Relaxed structures: Fm-3m PbSe(100) on P-4m2 InGaP2(100) [zincblende (110)]

6 cells of PbSe(100) on 5 of InGaP2(100), with [01-3] along [02-1]; the film is strained by +2.5% and −2.1% in the plane and +0.2% along its normal. The learned potential PET-MAD placed the film on the substrate, for up to three pairs of terminations. DFT then relaxed up to 6 Å on each side of the interface, with the rest of the substrate held and the rest of the film rigid, and the same atoms of each slab alone.

The strained slab of Fm-3m PbSe(100) alone (48 Pb and 48 Se atoms), relaxed in r2SCAN+rVV10:
96
Lattice="-7.9693 5.7092 0 -3.9847 -11.4185 0 0 0 34.56" pbc="T T F"
Se -4.638 -6.493 6.55
Se -8.623 1.122 6.55
Pb -5.809 -9.319 6.613
Pb -7.8 -5.511 6.615
Se -10.613 -4.587 6.552
Pb -3.814 -3.61 6.614
Se -6.629 -2.687 6.552
Pb -9.791 -1.702 6.613
Se -2.647 -0.785 6.552
Pb -5.809 0.199 6.614
Se -4.638 3.024 6.551
Pb -7.801 4.006 6.616
Se -5.678 -9.339 9.51
Pb -4.723 -6.476 9.481
Se -7.669 -5.53 9.511
Pb -10.699 -4.572 9.483
Se -3.685 -3.629 9.51
Pb -6.714 -2.668 9.482
Se -9.661 -1.724 9.51
Pb -2.729 -0.768 9.483
Se -5.676 0.179 9.51
Pb -8.707 1.139 9.48
Pb -4.722 3.043 9.482
Se -7.669 3.984 9.512
Pb -5.712 -9.328 12.664
Se -4.716 -6.473 12.664
Pb -7.704 -5.521 12.664
Se -10.693 -4.57 12.664
Pb -3.72 -3.618 12.664
Se -6.708 -2.667 12.664
Pb -9.697 -1.715 12.664
Se -2.724 -0.764 12.664
Pb -5.712 0.188 12.664
Se -8.7 1.139 12.664
Se -4.716 3.042 12.664
Pb -7.704 3.994 12.664
Se -5.712 -9.328 15.742
Pb -4.716 -6.473 15.742
Se -7.704 -5.521 15.742
Pb -10.693 -4.57 15.742
Se -3.72 -3.618 15.742
Pb -6.708 -2.667 15.742
Se -9.697 -1.715 15.742
Pb -2.724 -0.764 15.742
Se -5.712 0.188 15.742
Pb -8.7 1.139 15.742
Pb -4.716 3.042 15.742
Se -7.704 3.994 15.742
Pb -5.712 -9.328 18.82
Se -4.716 -6.473 18.82
Pb -7.704 -5.521 18.82
Se -10.693 -4.57 18.82
Pb -3.72 -3.618 18.82
Se -6.708 -2.667 18.82
Pb -9.697 -1.715 18.82
Se -2.724 -0.764 18.82
Pb -5.712 0.188 18.82
Se -8.7 1.139 18.82
Se -4.716 3.042 18.82
Pb -7.704 3.994 18.82
Se -5.712 -9.328 21.898
Pb -4.716 -6.473 21.898
Se -7.704 -5.521 21.898
Pb -10.693 -4.57 21.898
Se -3.72 -3.618 21.898
Pb -6.708 -2.667 21.898
Se -9.697 -1.715 21.898
Pb -2.724 -0.764 21.898
Se -5.712 0.188 21.898
Pb -8.7 1.139 21.898
Pb -4.716 3.042 21.898
Se -7.704 3.994 21.898
Pb -5.707 -9.332 25.102
Se -4.712 -6.477 25.093
Pb -7.699 -5.526 25.102
Se -10.689 -4.574 25.093
Pb -3.715 -3.623 25.102
Se -6.704 -2.671 25.093
Pb -9.692 -1.72 25.102
Se -2.72 -0.767 25.093
Pb -5.707 0.183 25.102
Se -8.697 1.136 25.093
Se -4.712 3.039 25.093
Pb -7.699 3.989 25.102
Se -5.698 -9.336 27.999
Pb -4.723 -6.48 27.975
Se -7.691 -5.529 27.999
Pb -10.699 -4.577 27.975
Se -3.706 -3.626 27.999
Pb -6.715 -2.674 27.975
Se -9.683 -1.723 27.999
Pb -2.73 -0.77 27.975
Se -5.698 0.18 27.999
Pb -8.707 1.133 27.975
Pb -4.723 3.036 27.975
Se -7.691 3.986 27.999

The interface (30 Ga, 30 In, 60 P, 48 Pb and 48 Se atoms), relaxed in r2SCAN+rVV10:
216
Lattice="-7.9693 5.7092 0 -3.9847 -11.4185 0 0 0 60.48" pbc="T T F"
P -5.983 -7.467 6.923
P -9.967 -1.758 6.923
P -5.983 -1.758 6.923
P -1.998 -1.758 6.923
P -5.983 3.951 6.923
In -7.976 -6.113 7.49
In -3.991 -6.113 7.49
In -7.976 -0.404 7.49
In -3.991 -0.404 7.49
In -7.976 5.305 7.49
Ga -5.975 -8.574 9.033
Ga -9.96 -2.865 9.033
Ga -5.975 -2.865 9.033
Ga -1.99 -2.865 9.033
Ga -5.975 2.845 9.033
P -3.984 -9.884 9.063
P -7.968 -4.175 9.063
P -3.984 -4.175 9.063
P -7.968 1.534 9.063
P -3.984 1.534 9.063
P -5.978 -7.285 11.062
In -7.968 -5.722 11.095
In -3.984 -5.722 11.095
P -9.962 -1.576 11.062
P -5.978 -1.575 11.062
P -1.993 -1.575 11.062
In -7.968 -0.013 11.095
In -3.984 -0.013 11.095
P -5.978 4.134 11.062
In -7.968 5.697 11.095
P -3.985 -9.87 13.064
Ga -5.977 -8.564 13.064
P -7.969 -4.161 13.064
P -3.985 -4.161 13.064
Ga -9.962 -2.855 13.064
Ga -5.977 -2.855 13.064
Ga -1.992 -2.855 13.064
P -7.969 1.548 13.064
P -3.985 1.548 13.064
Ga -5.977 2.855 13.064
P -5.977 -7.257 15.056
In -7.969 -5.709 15.056
In -3.985 -5.709 15.056
P -9.962 -1.548 15.056
P -5.977 -1.548 15.056
P -1.992 -1.548 15.056
In -7.969 0 15.056
In -3.985 0 15.056
In 0 0 15.056
P -5.977 4.161 15.056
P -3.985 -9.87 17.048
Ga -5.977 -8.564 17.048
P -7.969 -4.161 17.048
P -3.985 -4.161 17.048
Ga -9.962 -2.855 17.048
Ga -5.977 -2.855 17.048
Ga -1.992 -2.855 17.048
P -7.969 1.548 17.048
P -3.985 1.548 17.048
Ga -5.977 2.855 17.048
P -5.977 -7.257 19.041
In -7.969 -5.709 19.041
In -3.985 -5.709 19.041
P -9.962 -1.548 19.041
P -5.977 -1.548 19.041
P -1.992 -1.548 19.041
In -7.969 0 19.041
In -3.985 0 19.041
In 0 0 19.041
P -5.977 4.161 19.041
P -3.985 -9.87 21.033
Ga -5.977 -8.564 21.033
P -7.969 -4.161 21.033
P -3.985 -4.161 21.033
Ga -9.962 -2.855 21.033
Ga -5.977 -2.855 21.033
Ga -1.992 -2.855 21.033
P -7.969 1.548 21.033
P -3.985 1.548 21.033
Ga -5.977 2.855 21.033
P -5.977 -7.257 23.025
In -7.969 -5.709 23.025
In -3.985 -5.709 23.025
P -9.962 -1.548 23.025
P -5.977 -1.548 23.025
P -1.992 -1.548 23.025
In -7.969 0 23.025
In -3.985 0 23.025
In 0 0 23.025
P -5.977 4.161 23.025
Ga -5.99 -8.614 24.948
P -7.965 -4.163 25.033
P -3.974 -4.139 25.013
Ga -9.972 -2.883 24.963
Ga -5.971 -2.846 24.998
Ga -5.978 2.838 25.01
P -3.993 -9.918 25.059
Ga -1.979 -2.836 25.05
P -7.968 1.527 25.064
P -3.995 1.507 25.055
P -5.995 -7.173 26.829
P -9.954 -1.487 26.888
In -3.992 -5.684 27.014
P -5.949 -1.529 26.999
P -5.969 4.136 26.991
In -8.028 -5.685 27.081
P -2.012 -1.593 27.101
In -7.938 0.025 27.144
In -7.974 5.659 27.122
In -3.938 0.032 27.151
Ga -5.882 -8.799 28.44
Ga -9.973 -3.182 28.45
Ga -6.036 -3.254 28.575
Ga -2.081 -3.058 29.026
Ga -6.002 2.867 29.008
P -3.978 -9.918 29.163
P -4.087 -4.388 29.165
P -8.053 -4.255 29.212
P -7.95 1.493 29.176
P -3.85 1.606 29.178
Se -6.366 4.363 30.939
Se -2.494 -2.306 31.362
Pb -2.299 0.515 31.44
Pb -3.912 -5.447 32.033
Se -8.793 -1.095 32.047
Pb -7.81 1.989 31.987
Se -4.568 -8.207 32.106
Pb -7.742 -7.597 32.106
Pb -9.854 -3.737 32.112
Pb -6.018 -1.869 32.098
Se -6.758 -4.867 32.235
Se -5.043 0.853 32.291
Pb -4.813 -8.507 35.042
Se -7.933 -7.622 35.038
Se -5.85 -1.947 35.013
Se -1.841 0.047 35.045
Pb -6.78 -4.788 35.109
Se -9.843 -3.823 35.078
Pb -8.851 -0.933 35.06
Pb -4.794 0.926 35.139
Se -3.801 -5.641 35.182
Pb -2.774 -2.797 35.225
Se -7.873 1.922 35.189
Pb -6.917 4.765 35.261
Se -4.852 -8.54 38.203
Pb -7.84 -7.588 38.203
Pb -3.855 -5.685 38.203
Se -6.844 -4.734 38.203
Pb -9.832 -3.782 38.203
Se -2.859 -2.83 38.203
Pb -5.848 -1.879 38.203
Se -8.836 -0.927 38.203
Pb -1.863 0.024 38.203
Se -4.851 0.976 38.203
Pb -7.84 1.927 38.203
Se -6.844 4.782 38.203
Pb -4.852 -8.54 41.281
Se -7.84 -7.588 41.281
Se -3.855 -5.685 41.281
Pb -6.844 -4.734 41.281
Se -9.832 -3.782 41.281
Pb -2.859 -2.83 41.281
Se -5.848 -1.879 41.281
Pb -8.836 -0.927 41.281
Se -1.863 0.024 41.281
Pb -4.851 0.976 41.281
Se -7.84 1.927 41.281
Pb -6.844 4.782 41.281
Se -4.852 -8.54 44.359
Pb -7.84 -7.588 44.359
Pb -3.855 -5.685 44.359
Se -6.844 -4.734 44.359
Pb -9.832 -3.782 44.359
Se -2.859 -2.83 44.359
Pb -5.848 -1.879 44.359
Se -8.836 -0.927 44.359
Pb -1.863 0.024 44.359
Se -4.851 0.976 44.359
Pb -7.84 1.927 44.359
Se -6.844 4.782 44.359
Pb -4.852 -8.54 47.437
Se -7.84 -7.588 47.437
Se -3.855 -5.685 47.437
Pb -6.844 -4.734 47.437
Se -9.832 -3.782 47.437
Pb -2.859 -2.83 47.437
Se -5.848 -1.879 47.437
Pb -8.836 -0.927 47.437
Se -1.863 0.024 47.437
Pb -4.851 0.976 47.437
Se -7.84 1.927 47.437
Pb -6.844 4.782 47.437
Se -4.848 -8.543 50.632
Pb -7.835 -7.593 50.641
Pb -3.851 -5.689 50.641
Se -6.84 -4.737 50.632
Pb -9.827 -3.786 50.641
Se -2.856 -2.834 50.632
Pb -5.843 -1.883 50.641
Se -8.832 -0.931 50.632
Pb -1.858 0.02 50.641
Se -4.848 0.972 50.632
Pb -7.835 1.923 50.641
Se -6.84 4.778 50.632
Pb -4.858 -8.546 53.514
Se -7.826 -7.596 53.538
Se -3.842 -5.693 53.538
Pb -6.851 -4.74 53.514
Se -9.819 -3.79 53.538
Pb -2.866 -2.837 53.514
Se -5.834 -1.887 53.538
Pb -8.843 -0.934 53.514
Se -1.849 0.016 53.538
Pb -4.858 0.969 53.514
Se -7.826 1.919 53.538
Pb -6.851 4.775 53.514
